Relaxed crystal structures

KLi2AuO2 (Pnnm), relaxed in r2SCAN:
{"group": "Pnnm", "cell": {"a": 9.129, "b": 5.245, "c": 3.495}, "sites": [["K", "2d", 0, 0.5, 0.5], ["Li", "4g", 0.2291, 0.0553, 0.5], ["Au", "2a", 0, 0, 0], ["O", "4g", 0.1825, 0.2181, 0]]}

K2NaAuO2 (Ibam), relaxed in r2SCAN:
{"group": "Ibam", "cell": {"a": 5.789, "b": 11.47, "c": 6.587}, "sites": [["Na", "4b", 0.5, 0, 0.25], ["K", "8g", 0, 0.2372, 0.25], ["Au", "4c", 0, 0, 0], ["O", "8j", 0.2734, 0.1145, 0]]}

Na3AuS2 (Ibam), relaxed in r2SCAN:
{"group": "Ibam", "cell": {"a": 6.319, "b": 12.097, "c": 7.166}, "sites": [["Na", "4b", 0.5, 0, 0.25], ["Na", "8g", 0, 0.2243, 0.25], ["Au", "4c", 0, 0, 0], ["S", "8j", 0.2729, 0.1314, 0]]}

Na2LiAuS2 (Ibam), relaxed in r2SCAN:
{"group": "Ibam", "cell": {"a": 6.28, "b": 11.755, "c": 6.774}, "sites": [["Li", "4b", 0.5, 0, 0.25], ["Na", "8g", 0, 0.2229, 0.25], ["Au", "4c", 0, 0, 0], ["S", "8j", 0.295, 0.1209, 0]]}

Na2Li3AuS3 (Cccm), relaxed in r2SCAN:
{"group": "Cccm", "cell": {"a": 6.067, "b": 17.524, "c": 6.379}, "sites": [["Li", "4b", 0, 0.5, 0.25], ["Li", "8h", 0, 0.3281, 0.25], ["Na", "8h", 0, 0.1545, 0.25], ["Au", "4c", 0, 0, 0], ["S", "8l", 0.303, 0.0843, 0], ["S", "4f", 0.25, 0.75, 0]]}

Na2Li3AuS3 (C2/m), relaxed in r2SCAN:
{"group": "C2/m", "cell": {"a": 13.236, "b": 6.353, "c": 8.407, "beta": 105.57}, "sites": [["Au", "2a", 0, 0, 0], ["Au", "2b", 0, 0.5, 0], ["S", "4i", 0.0218, 0, 0.2883], ["S", "4i", 0.6804, 0, 0.1205], ["S", "4i", 0.3379, 0, 0.4291], ["Na", "8j", 0.851, 0.2569, 0.1617], ["Li", "8j", 0.1717, 0.2494, 0.3423], ["Li", "4h", 0, 0.2739, 0.5]]}

Na2Li3AuS3 (Aem2), relaxed in r2SCAN:
{"group": "Aem2", "cell": {"a": 6.1, "b": 6.332, "c": 17.812}, "sites": [["Au", "4c", -0.0022, 0.25, 0], ["S", "4c", 0.2889, 0.25, 0.0841], ["S", "4c", 0.7131, 0.25, 0.9137], ["S", "4c", 0.7582, 0.25, 0.2706], ["Na", "4a", 0, 0, 0.1663], ["Na", "4b", 0.5, 0, 0.1815], ["Li", "4b", 0.5, 0, 0.0012], ["Li", "4a", 0, 0, 0.3497], ["Li", "4b", 0.5, 0, 0.3415]]}

Na2Li3AuS3 (Aem2), relaxed in r2SCAN:
{"group": "Aem2", "cell": {"a": 5.722, "b": 5.978, "c": 19.139}, "sites": [["Au", "4c", 0.0182, 0.25, 0], ["S", "4c", 0.2882, 0.25, 0.0907], ["S", "4c", 0.7185, 0.25, 0.9172], ["S", "4c", 0.7542, 0.25, 0.2783], ["Na", "4c", 0.7614, 0.25, 0.1319], ["Na", "4c", 0.246, 0.25, 0.2356], ["Li", "4b", 0.5, 0, 0.0041], ["Li", "4a", 0, 0, 0.3569], ["Li", "4b", 0.5, 0, 0.3468]]}
